Relaxed structures: P-42m AgIn5Se8(001) on Pm-3m SrZrO3(100)

2 cells of AgIn5Se8(001) on 4 of SrZrO3(100), with [100] along [011]; the film is strained by +0.8% and +0.8% in the plane and −0.8% along its normal. The learned potential PET-MAD placed the film on the substrate, for up to three pairs of terminations. DFT then relaxed up to 6 Å on each side of the interface, with the rest of the substrate held and the rest of the film rigid, and the same atoms of each slab alone.

The interface (4 Ag, 20 In, 60 O, 32 Se, 20 Sr and 20 Zr atoms), relaxed in r2SCAN+rVV10:
156
Lattice="4.1398 4.1398 0 -8.2797 8.2797 0 0 0 56" pbc="T T F"
O 2.052 2.053 6.833
O -2.088 6.193 6.833
O 2.052 6.193 6.833
O -2.088 10.333 6.833
Sr 0.012 0.011 7.144
Sr -4.128 4.151 7.144
Sr 0.012 4.151 7.144
Sr -4.128 8.29 7.144
O -0.002 2.063 8.915
Zr 2.069 2.069 8.858
O -2.073 4.137 8.915
O 2.067 4.137 8.915
O -4.142 6.203 8.915
Zr -2.071 6.209 8.858
O -0.002 6.203 8.915
Zr 2.069 6.209 8.858
O -6.213 8.277 8.915
O -2.073 8.277 8.915
O -4.142 10.342 8.915
Zr -2.071 10.349 8.858
O 2.069 2.069 10.99
O -2.07 6.209 10.99
O 2.069 6.209 10.99
O -2.07 10.348 10.99
Sr 0 4.137 11.051
Sr -4.14 8.277 11.051
Sr 0 8.277 11.051
Sr -4.14 12.417 11.051
Zr -2.07 2.07 13.046
O 0 2.07 13.046
Zr 2.07 2.07 13.046
O -2.07 4.14 13.046
O 2.07 4.14 13.046
Zr -6.21 6.21 13.046
O -4.14 6.21 13.046
Zr -2.07 6.21 13.046
O 0 6.21 13.046
O -6.21 8.28 13.046
O -2.07 8.28 13.046
O -4.14 10.35 13.046
Sr 0 0 15.116
O -2.07 2.07 15.116
O 2.07 2.07 15.116
Sr -4.14 4.14 15.116
Sr 0 4.14 15.116
O -6.21 6.21 15.116
O -2.07 6.21 15.116
Sr -4.14 8.28 15.116
Zr -2.07 2.07 17.186
O 0 2.07 17.186
Zr 2.07 2.07 17.186
O -2.07 4.14 17.186
O 2.07 4.14 17.186
Zr -6.21 6.21 17.186
O -4.14 6.21 17.186
Zr -2.07 6.21 17.186
O 0 6.21 17.186
O -6.21 8.28 17.186
O -2.07 8.28 17.186
O -4.14 10.35 17.186
Sr 0 0 19.256
O -2.07 2.07 19.256
O 2.07 2.07 19.256
Sr -4.14 4.14 19.256
Sr 0 4.14 19.256
O -6.21 6.21 19.256
O -2.07 6.21 19.256
Sr -4.14 8.28 19.256
O 1.618 4.14 21.242
O -2.528 8.28 21.185
O 0 1.616 21.256
Zr 2.06 2.076 21.306
O -4.135 5.755 21.297
Zr -2.077 6.221 21.299
Zr 2.074 6.204 21.304
O 0.003 6.648 21.341
Zr -2.065 10.334 21.3
O -1.64 4.15 21.389
O -5.779 8.268 21.396
O -4.139 10.777 21.369
O 1.944 2.213 23.369
O 2.175 6.062 23.368
O -2.123 6.499 23.373
O -2.014 10.057 23.374
Sr -0.045 0.045 23.461
Sr 0.059 4.108 23.486
Sr -4.089 8.312 23.458
Sr -0.038 8.256 23.462
O -2.116 4.143 25.062
O -6.247 8.281 25.058
O 2.135 4.141 25.322
Zr -2.073 6.171 25.318
O 0.003 6.162 25.281
Zr -6.2 6.255 25.316
O -4.133 10.295 25.281
Zr 2.066 2.089 25.352
Zr 2.084 6.191 25.354
O -4.134 6.275 25.4
O 0.004 2.132 25.462
O -1.997 8.283 25.556
Ag -2.049 8.296 27.757
Se 2.081 2.165 28.382
Se -2.068 5.835 28.449
Se 2.058 6.204 28.382
Se -6.211 6.618 28.448
In 0.001 2.067 29.822
In -4.142 6.209 29.916
In 0.046 6.181 29.898
In -4.182 10.373 29.891
Se -3.931 8.301 31.547
Se 0.181 4.107 31.556
Se 3.961 4.174 31.553
Se -0.21 8.263 31.55
In -2.07 4.146 32.852
In -6.21 8.285 32.852
Se 2.076 2.274 34.144
Se 2.068 6.015 34.144
Se -2.064 6.414 34.144
Se -2.072 10.155 34.144
In 0.001 2.074 35.811
In -4.139 6.214 35.811
In 0 6.215 35.817
In -4.14 10.355 35.817
Se -3.932 4.146 37.316
Se -0.193 4.143 37.316
Se -8.072 8.286 37.316
Se -4.333 8.283 37.316
Ag 2.078 4.148 38.677
Ag -2.062 8.287 38.677
Se -2.067 2.285 40.02
Se -2.074 6.013 40.02
Se -6.207 6.424 40.02
Se -6.214 10.153 40.02
In 0 2.073 41.527
In -4.14 6.213 41.527
In 0 6.212 41.518
In -4.139 10.352 41.518
Se 0.189 4.147 43.193
Se 3.951 4.14 43.193
Se -3.951 8.287 43.193
Se -0.189 8.28 43.193
In -2.07 4.146 44.495
In -6.21 8.285 44.495
Se 2.101 2.27 45.81
Se 2.035 6.021 45.811
Se -2.109 6.395 45.79
Se -2.031 10.172 45.785
In 0 2.072 47.431
In -4.143 6.208 47.532
In -0.066 6.308 47.474
In -4.079 10.256 47.468
Se -4.147 4.148 49.025
Se -0.378 4.148 48.958
Se -7.902 8.271 48.957
Se -4.134 8.273 49.017
Ag 2.069 4.137 49.155

The strained slab of P-42m AgIn5Se8(001) alone (4 Ag, 20 In and 32 Se atoms), relaxed in r2SCAN+rVV10:
56
Lattice="4.1398 4.1398 0 -8.2797 8.2797 0 0 0 34.56" pbc="T T F"
Ag -2.064 8.281 6.794
Se -2.056 2.067 6.93
Se 2.067 2.089 6.927
Se -2.054 5.835 6.996
Se -6.208 6.589 6.995
In 0.006 2.077 8.42
In 0.103 6.15 8.483
In -4.132 6.214 8.523
In -4.23 10.419 8.477
Se -3.944 8.32 10.139
Se -0.19 8.252 10.142
Se 0.184 4.106 10.166
Se 3.967 4.184 10.163
In -2.066 4.145 11.463
In -6.206 8.285 11.463
Se 2.08 2.273 12.755
Se 2.072 6.015 12.755
Se -2.06 6.413 12.755
Se -2.068 10.155 12.755
In 0.004 2.073 14.422
In -4.135 6.213 14.422
In 0.004 6.215 14.428
In -4.136 10.355 14.428
Se -3.928 4.145 15.927
Se -0.189 4.142 15.928
Se -8.068 8.285 15.927
Se -4.329 8.282 15.928
Ag 2.081 4.147 17.288
Ag -2.058 8.287 17.288
Se -2.063 2.284 18.631
Se -2.07 6.013 18.631
Se -6.203 6.424 18.631
Se -6.21 10.152 18.631
In 0.004 2.073 20.139
In -4.136 6.213 20.139
In 0.004 6.212 20.13
In -4.136 10.351 20.13
Se 0.193 4.147 21.804
Se 3.954 4.139 21.805
Se -3.947 8.287 21.804
Se -0.186 8.279 21.805
In -2.066 4.145 23.106
In -6.206 8.285 23.106
Se 2.104 2.269 24.422
Se 2.039 6.02 24.422
Se -2.105 6.394 24.401
Se -2.027 10.171 24.396
In 0.004 2.071 26.043
In -4.139 6.207 26.143
In -0.062 6.307 26.085
In -4.075 10.255 26.08
Se -4.143 4.147 27.636
Se -0.374 4.147 27.569
Se -7.898 8.271 27.568
Se -4.13 8.272 27.628
Ag 2.073 4.136 27.766

The interface (4 Ag, 20 In, 60 O, 32 Se, 20 Sr and 20 Zr atoms), relaxed in r2SCAN+rVV10:
156
Lattice="4.1398 4.1398 0 -8.2797 8.2797 0 0 0 56" pbc="T T F"
O 0.002 2.064 6.886
O -2.065 4.136 6.886
O 2.075 4.136 6.886
O -4.138 6.204 6.886
Zr -2.072 6.205 6.873
O 0.002 6.204 6.886
Zr 2.068 6.205 6.873
O -6.204 8.276 6.886
O -2.064 8.276 6.886
Zr -6.212 10.345 6.873
O -4.138 10.344 6.886
Zr -2.072 10.345 6.873
Sr -0.008 4.134 8.707
Sr 4.132 4.134 8.707
Sr -4.148 8.274 8.707
Sr -0.008 8.274 8.707
O -2.065 2.068 8.826
O -6.205 6.208 8.826
O -2.065 6.208 8.826
O -6.205 10.348 8.826
Zr -2.069 2.069 10.918
O 0.004 2.07 10.913
Zr 2.07 2.069 10.918
O -2.056 4.139 10.915
O 2.084 4.139 10.915
Zr -6.209 6.209 10.918
O -4.136 6.21 10.913
Zr -2.069 6.209 10.918
O 0.004 6.21 10.913
O -6.196 8.279 10.915
O -2.056 8.279 10.915
O -4.136 10.35 10.913
Sr 0 0 12.964
O -2.07 2.07 12.964
O 2.07 2.07 12.964
Sr -4.14 4.14 12.964
Sr 0 4.14 12.964
O -6.21 6.21 12.964
O -2.07 6.21 12.964
Sr -4.14 8.28 12.964
Zr -2.07 2.07 15.034
O 0 2.07 15.034
Zr 2.07 2.07 15.034
O -2.07 4.14 15.034
O 2.07 4.14 15.034
Zr -6.21 6.21 15.034
O -4.14 6.21 15.034
Zr -2.07 6.21 15.034
O 0 6.21 15.034
O -6.21 8.28 15.034
O -2.07 8.28 15.034
O -4.14 10.35 15.034
Sr 0 0 17.104
O -2.07 2.07 17.104
O 2.07 2.07 17.104
Sr -4.14 4.14 17.104
Sr 0 4.14 17.104
O -6.21 6.21 17.104
O -2.07 6.21 17.104
Sr -4.14 8.28 17.104
Zr -2.07 2.07 19.174
O 0 2.07 19.174
Zr 2.07 2.07 19.174
O -2.07 4.14 19.174
O 2.07 4.14 19.174
Zr -6.21 6.21 19.174
O -4.14 6.21 19.174
Zr -2.07 6.21 19.174
O 0 6.21 19.174
O -6.21 8.28 19.174
O -2.07 8.28 19.174
O -4.14 10.35 19.174
Sr 0.022 0.084 21.182
Sr -0.07 4.097 21.171
Sr -4.106 4.224 21.161
O -6.033 6.321 21.23
Sr -4.24 8.274 21.182
O -6.357 10.184 21.237
O -1.898 2.21 21.259
O -2.157 5.992 21.258
O 1.614 4.14 23.087
O -0.013 6.698 23.078
O -2.514 8.278 23.076
O -4.14 10.791 23.064
Zr -2.016 6.221 23.293
Zr -6.165 10.328 23.318
Zr -2.048 10.316 23.313
O -4.12 5.815 23.433
Zr 2.078 6.157 23.358
O -5.782 8.277 23.421
O -0.006 1.661 23.525
O -1.679 4.162 23.582
Sr -3.98 4.005 25.102
Sr 0.283 3.959 25.202
Sr -3.963 8.276 25.167
Sr -4.042 12.144 25.213
O 2.253 2.388 25.308
O 1.602 6.053 25.322
O -2.425 10.226 25.297
O -2.002 6.664 25.373
Ag -1.298 6.252 27.322
Se -0.454 0.483 28.345
Se -0.468 8.733 28.33
Se -4.617 8.828 28.319
Se -0.477 4.158 28.462
In -6.667 8.565 29.802
In -2.587 8.582 29.796
In -2.598 4.39 29.898
In 1.675 4.424 29.867
Se 1.803 2.348 31.522
Se -2.347 6.52 31.474
Se -2.682 10.652 31.486
Se 1.398 6.473 31.554
In -0.45 2.379 32.817
In -4.59 6.519 32.817
Se 3.688 4.249 34.109
Se -0.444 4.647 34.109
Se -0.452 8.389 34.109
Se -4.584 8.787 34.109
In -2.519 4.447 35.776
In 1.62 4.449 35.782
In -6.659 8.587 35.776
In -2.52 8.589 35.782
Se -2.312 2.379 37.281
Se 1.427 2.376 37.281
Se -6.452 6.519 37.281
Se -2.712 6.516 37.281
Ag -0.442 6.521 38.642
Ag -4.582 10.661 38.642
Se -0.447 0.518 39.985
Se -0.454 4.247 39.984
Se -4.587 4.658 39.985
Se -4.594 8.386 39.984
In -2.52 4.447 41.492
In 1.62 4.446 41.483
In -6.66 8.586 41.492
In -2.52 8.586 41.483
Se 1.809 2.381 43.158
Se -2.331 6.521 43.158
Se 1.431 6.513 43.158
Se -2.709 10.653 43.158
In -0.45 2.379 44.459
In -4.59 6.519 44.459
Se 3.655 4.254 45.776
Se -0.489 4.628 45.755
Se -0.411 8.406 45.75
Se -4.559 8.783 45.775
In 1.554 4.541 47.439
In -2.458 8.489 47.433
In -6.66 8.585 47.396
In -2.523 4.441 47.497
Se 1.242 2.381 48.922
Se -6.282 6.505 48.922
Se -2.514 6.506 48.982
Se 1.613 6.521 48.99
Ag -4.59 10.65 49.12
